Relaxed structures from a DFT study of MeOH adsorbed on Si(100)-(2×1), with one H on each dimer atom

They can include metastable forms and reference structures, such as a clean host or a free molecule. Learned potentials proposed many of the starting structures, and made any amorphous part.

A slab (CH28OSi56), relaxed in r2SCAN+rVV10 with the first 32 atoms held:
86
Lattice="10.8715 0 0 0 10.8715 0 0 0 27" pbc="T T F"
H 0.806 0.806 5.006
H 6.239 0.804 5
H 1.912 1.912 5.006
H 7.35 1.914 5
H 3.524 3.524 5.006
H 8.957 3.522 5
H 4.63 4.63 5.006
H 10.068 4.632 5
H 0.804 6.239 5
H 6.242 6.242 5.006
H 7.348 7.348 5.006
H 1.914 7.35 5
H 3.522 8.957 5
H 8.959 8.959 5.006
H 4.632 10.068 5
H 10.066 10.066 5.006
Si 0 0 5.928
Si 5.436 0 5.928
Si 2.718 2.718 5.928
Si 8.154 2.718 5.928
Si 0 5.436 5.928
Si 5.436 5.436 5.928
Si 2.718 8.154 5.928
Si 8.154 8.154 5.928
Si 4.077 1.359 7.287
Si 9.513 1.359 7.287
Si 1.359 4.077 7.287
Si 6.795 4.077 7.287
Si 4.077 6.795 7.287
Si 9.513 6.795 7.287
Si 1.359 9.513 7.287
Si 6.795 9.513 7.287
Si 8.133 0.022 8.644
Si 5.459 2.694 8.642
Si 10.85 2.739 8.645
Si 8.178 5.412 8.642
Si 2.694 5.462 8.644
Si 0.024 8.132 8.644
Si 5.41 8.178 8.644
Si 2.74 10.849 8.644
Si 1.357 1.355 9.922
Si 4.076 4.076 9.913
Si 6.795 6.795 9.913
Si 9.518 9.516 9.921
Si 6.794 1.357 10.082
Si 9.515 4.077 10.083
Si 1.362 6.801 10.086
Si 4.071 9.509 10.086
Si 2.717 2.72 11.23
Si 5.442 5.429 11.226
Si 8.154 8.155 11.228
Si 0.012 10.86 11.248
Si 5.428 0 11.48
Si 8.157 2.713 11.479
Si 0.003 5.441 11.482
Si 2.713 8.158 11.5
Si 9.59 1.281 12.721
Si 3.994 1.434 12.721
Si 1.436 4.005 12.722
Si 6.722 4.144 12.718
Si 4.154 6.707 12.715
Si 9.439 6.876 12.719
Si 6.87 9.442 12.717
Si 1.288 9.585 12.766
Si 0.503 2.22 13.938
Si 4.933 3.217 13.936
Si 3.233 4.918 13.943
Si 7.658 5.93 13.933
Si 5.96 7.633 13.917
Si 8.656 10.366 13.94
Si 2.208 0.522 13.957
Si 10.353 8.66 13.955
H 0.122 2.604 15.331
H 5.313 2.84 15.331
H 2.871 5.285 15.345
H 8.025 5.565 15.333
H 3.543 7.852 15.294
H 5.587 7.998 15.324
H 8.268 10.747 15.332
H 2.593 0.211 15.362
O 2.656 8.217 15.383
H 10.67 8.268 15.357
C 2.46 8.54 16.753
H 1.503 9.056 16.827
H 3.242 9.208 17.127
H 2.422 7.64 17.376

A slab (CH28OSi56), relaxed in r2SCAN+rVV10 with the first 32 atoms held:
86
Lattice="10.8715 0 0 0 10.8715 0 0 0 27" pbc="T T F"
H 0.806 0.806 5.006
H 6.239 0.804 5
H 1.912 1.912 5.006
H 7.35 1.914 5
H 3.524 3.524 5.006
H 8.957 3.522 5
H 4.63 4.63 5.006
H 10.068 4.632 5
H 0.804 6.239 5
H 6.242 6.242 5.006
H 7.348 7.348 5.006
H 1.914 7.35 5
H 3.522 8.957 5
H 8.959 8.959 5.006
H 4.632 10.068 5
H 10.066 10.066 5.006
Si 0 0 5.928
Si 5.436 0 5.928
Si 2.718 2.718 5.928
Si 8.154 2.718 5.928
Si 0 5.436 5.928
Si 5.436 5.436 5.928
Si 2.718 8.154 5.928
Si 8.154 8.154 5.928
Si 4.077 1.359 7.287
Si 9.513 1.359 7.287
Si 1.359 4.077 7.287
Si 6.795 4.077 7.287
Si 4.077 6.795 7.287
Si 9.513 6.795 7.287
Si 1.359 9.513 7.287
Si 6.795 9.513 7.287
Si 8.132 0.022 8.644
Si 5.46 2.694 8.642
Si 10.85 2.74 8.644
Si 8.177 5.413 8.642
Si 2.694 5.462 8.644
Si 0.023 8.132 8.644
Si 5.41 8.178 8.644
Si 2.74 10.848 8.644
Si 1.356 1.353 9.92
Si 4.077 4.077 9.913
Si 6.796 6.796 9.915
Si 9.516 9.515 9.921
Si 6.794 1.357 10.083
Si 9.514 4.079 10.082
Si 1.363 6.801 10.086
Si 4.071 9.511 10.087
Si 2.718 2.717 11.226
Si 5.441 5.431 11.228
Si 8.152 8.156 11.231
Si 0.01 10.86 11.245
Si 8.157 2.715 11.48
Si -0.001 5.444 11.48
Si 2.714 8.159 11.5
Si 5.432 10.869 11.483
Si 9.589 1.282 12.72
Si 3.996 1.433 12.72
Si 1.429 4 12.713
Si 6.727 4.152 12.719
Si 4.166 6.721 12.718
Si 9.438 6.879 12.723
Si 6.867 9.435 12.724
Si 1.284 9.586 12.762
Si 0.505 2.216 13.938
Si 4.942 3.214 13.934
Si 3.238 4.91 13.912
Si 7.654 5.941 13.937
Si 5.952 7.641 13.949
Si 8.652 10.369 13.94
Si 2.21 0.519 13.953
Si 10.351 8.666 13.959
H 2.774 7.272 15.196
H 0.126 2.606 15.33
H 5.305 2.849 15.336
H 2.86 5.286 15.317
H 8.033 5.559 15.331
H 5.59 8.005 15.349
H 8.268 10.753 15.332
H 2.596 0.199 15.355
O 2.655 8.213 15.372
H 10.671 8.283 15.363
C 2.534 8.368 16.781
H 2.419 9.432 16.976
H 1.655 7.843 17.171
H 3.428 8.012 17.302

A slab (CH28OSi56), relaxed in r2SCAN+rVV10 with the first 32 atoms held:
86
Lattice="10.8715 0 0 0 10.8715 0 0 0 27" pbc="T T F"
H 0.806 0.806 5.006
H 6.239 0.804 5
H 1.912 1.912 5.006
H 7.35 1.914 5
H 3.524 3.524 5.006
H 8.957 3.522 5
H 4.63 4.63 5.006
H 10.068 4.632 5
H 0.804 6.239 5
H 6.242 6.242 5.006
H 7.348 7.348 5.006
H 1.914 7.35 5
H 3.522 8.957 5
H 8.959 8.959 5.006
H 4.632 10.068 5
H 10.066 10.066 5.006
Si 0 0 5.928
Si 5.436 0 5.928
Si 2.718 2.718 5.928
Si 8.154 2.718 5.928
Si 0 5.436 5.928
Si 5.436 5.436 5.928
Si 2.718 8.154 5.928
Si 8.154 8.154 5.928
Si 4.077 1.359 7.287
Si 9.513 1.359 7.287
Si 1.359 4.077 7.287
Si 6.795 4.077 7.287
Si 4.077 6.795 7.287
Si 9.513 6.795 7.287
Si 1.359 9.513 7.287
Si 6.795 9.513 7.287
Si 8.132 0.021 8.644
Si 5.46 2.694 8.642
Si 10.848 2.744 8.644
Si 8.177 5.414 8.644
Si 2.692 5.46 8.644
Si 0.022 8.131 8.644
Si 5.415 8.176 8.644
Si 2.741 10.848 8.642
Si 1.358 1.358 9.914
Si 4.077 4.077 9.913
Si 6.8 6.798 9.921
Si 9.511 9.509 9.922
Si 6.797 1.36 10.083
Si 9.515 4.084 10.086
Si 1.353 6.792 10.086
Si 4.076 9.511 10.082
Si 10.87 0.002 11.23
Si 2.724 2.712 11.227
Si 5.436 5.437 11.227
Si 8.166 8.143 11.247
Si 8.156 2.723 11.481
Si 10.867 5.441 11.5
Si 2.71 8.154 11.481
Si 5.439 10.868 11.479
Si 9.589 1.288 12.722
Si 4.004 1.427 12.718
Si 1.436 3.99 12.715
Si 6.721 4.159 12.719
Si 4.153 6.725 12.716
Si 6.872 9.436 12.72
Si 1.276 9.588 12.722
Si 9.441 6.869 12.765
Si 2.215 0.5 13.936
Si 0.514 2.202 13.943
Si 4.941 3.213 13.933
Si 3.244 4.915 13.916
Si 5.938 7.649 13.939
Si 8.656 10.375 13.938
Si 7.635 5.943 13.955
Si 10.36 8.677 13.958
H 2.594 0.122 15.331
H 0.151 2.568 15.344
H 5.308 2.847 15.333
H 0.844 5.177 15.272
H 2.871 5.283 15.323
H 5.55 8.03 15.331
H 8.274 10.759 15.33
O 10.82 5.519 15.377
H 7.953 5.553 15.357
H 10.743 8.366 15.364
C 10.628 5.8 16.758
H 9.66 6.288 16.853
H 0.525 6.478 17.144
H 10.619 4.884 17.357
